Relaxed point defects in AlGeFe6 (P-6m2)

Each is one defect in a periodic cell, named by the atoms that it adds and removes. Nearby atoms may have rearranged, and its site needn't be the most stable one. Unless it was free, the lattice is the bulk crystal's, which may come from another functional.

One interstitial H atom (Al6Fe36Ge6H, net moment 89.7 μB), relaxed in r2SCAN with the lattice free:
49
Lattice="0 0 -8.4592 0 -8.9648 0 -7.7638 4.4824 0" pbc="T T T"
Al -7.76 -4.477 -8.458
Al -2.588 -4.483 -8.458
Al -5.168 -0.001 -8.458
Ge -5.17 -5.974 -6.355
Fe -1.24 -3.705 -6.35
Ge -7.76 -1.495 -6.355
Ge -2.586 -1.492 -6.355
Fe -6.516 0.777 -6.35
Fe -7.76 2.932 -6.35
Fe -1.342 -8.185 -6.349
Fe -2.585 -6.036 -6.349
Fe -6.414 -3.703 -6.349
Fe -3.931 -3.705 -6.349
Fe -5.171 -1.554 -6.349
Fe -3.825 0.778 -6.349
Fe -1.272 -2.25 -4.262
Fe -7.76 0.022 -4.262
Fe -6.484 2.232 -4.262
Fe -1.344 -6.745 -4.235
Al -7.76 -4.471 -4.234
Al -2.593 -4.486 -4.234
Fe -5.18 -4.424 -4.235
Fe -6.413 -2.262 -4.235
Fe -3.924 -2.275 -4.235
Al -5.163 -0.004 -4.234
Fe -2.577 0.059 -4.235
Fe -3.832 2.207 -4.235
H -7.76 1.495 -3.198
Ge -5.163 -5.97 -2.12
Fe -2.578 -6.034 -2.117
Fe -6.412 -3.709 -2.117
Fe -3.927 -3.7 -2.117
Fe -1.267 -3.721 -2.1
Fe -5.178 -1.552 -2.117
Ge -7.76 -1.504 -2.12
Ge -2.594 -1.487 -2.12
Fe -6.489 0.762 -2.1
Fe -3.83 0.783 -2.117
Fe -1.344 0.773 -2.117
Fe -7.76 2.963 -2.1
Fe -3.828 -6.752 -0.003
Fe -1.341 -6.75 -0.003
Fe -5.173 -4.423 -0.003
Fe -6.415 -2.268 -0.003
Fe -3.928 -2.27 -0.003
Fe -1.239 -2.269 -0.006
Fe -7.76 0.06 -0.006
Fe -2.583 0.059 -0.003
Fe -6.517 2.213 -0.006
